Relaxed surfaces of Ba6LiRu2Nb8O30 (Amm2)

Miller indices refer to the conventional cell with roughly a = 4.0 Å, b = 17.9 Å, c = 17.9 Å. A slab's termination, or an adsorbate's site, needn't be the most stable one. Unless it was free, the lattice is the bulk crystal's, which may come from another functional.

A (011) slab (12 Ba, 2 Li, 16 Nb, 60 O and 4 Ru atoms, net moment 0.3 μB), relaxed in r2SCAN with the first 38 atoms held:
94
Lattice="7.8901 0 0 3.945 12.6942 0 0 0 27.7649" pbc="T T F"
Nb 5.918 8.947 11.457
Nb 9.863 8.947 11.457
O 1.973 4.523 11.649
O 5.918 4.523 11.649
O 3.945 12.577 12.347
O 7.89 12.577 12.347
O 1.973 1.928 12.375
O 5.918 1.928 12.375
Ba 3.945 6.264 12.432
Ba 7.89 6.264 12.432
O 5.918 10.642 12.371
O 9.863 10.642 12.371
Ru 5.918 12.626 12.396
Ru 9.863 12.626 12.396
O 5.918 8.132 13.246
O 9.863 8.132 13.246
Nb 1.973 3.504 13.333
Nb 5.918 3.504 13.333
O 3.945 3.711 13.495
O 7.89 3.711 13.495
O 1.973 5.514 14.263
O 5.918 5.514 14.263
O 5.918 12.612 14.393
O 9.863 12.612 14.393
Ba 3.945 10.436 14.45
Ba 7.89 10.436 14.45
O 3.945 7.41 15.03
O 7.89 7.41 15.03
O 1.973 2.785 15.24
O 5.918 2.785 15.24
Nb 5.918 7.197 15.175
Nb 9.863 7.197 15.175
Nb 1.973 0.881 15.965
Nb 5.918 0.881 15.965
O 5.918 9.181 15.958
O 9.863 9.181 15.958
O 3.945 1.044 16.172
O 7.89 1.044 16.172
O 5.918 11.933 7.357
O 9.863 11.933 7.356
O 1.973 6.256 8.077
O 5.918 6.256 8.077
Ba 3.945 7.892 8.586
Ba 7.89 7.892 8.586
Nb 5.918 11.502 9.021
Nb 9.863 11.502 9.021
O 1.973 3.394 9.052
O 5.918 3.394 9.052
O 3.945 11.399 9.379
O 7.89 11.399 9.379
Nb 1.973 5.138 9.54
Nb 5.918 5.138 9.54
O 5.918 9.568 9.509
O 9.863 9.568 9.509
O 3.945 5.347 9.86
O 7.89 5.347 9.86
Ba 3.945 2.08 10.28
Ba 7.89 2.08 10.28
O 1.973 0.238 10.381
O 5.918 0.238 10.381
O 5.918 7.178 10.683
O 9.863 7.178 10.683
Li 3.945 11.042 11.215
Li 7.89 11.042 11.215
O 3.945 9.058 11.398
O 7.89 9.058 11.398
Ba 3.945 4.27 16.333
Ba 7.89 4.27 16.333
O 1.973 6.156 16.807
O 5.918 6.157 16.807
O 5.918 12.011 16.994
O 9.863 12.009 16.99
O 3.947 10.126 17.625
O 7.888 10.126 17.625
Nb 9.863 9.849 17.891
Nb 5.918 9.856 17.892
O 1.973 1.801 18.175
O 5.918 1.782 18.174
Ru 1.973 6.331 18.748
Ru 5.918 6.346 18.746
O 5.918 8.228 18.713
O 9.863 8.219 18.697
Ba 3.943 12.415 18.823
Ba 7.892 12.415 18.823
O 3.958 6.256 18.893
O 7.877 6.256 18.893
O 1.973 4.363 19.123
O 5.918 4.35 19.07
O 5.918 10.967 19.411
O 9.863 10.962 19.411
Nb 1.973 2.716 19.714
Nb 5.918 2.718 19.7
O 3.955 2.434 20.232
O 7.88 2.434 20.232
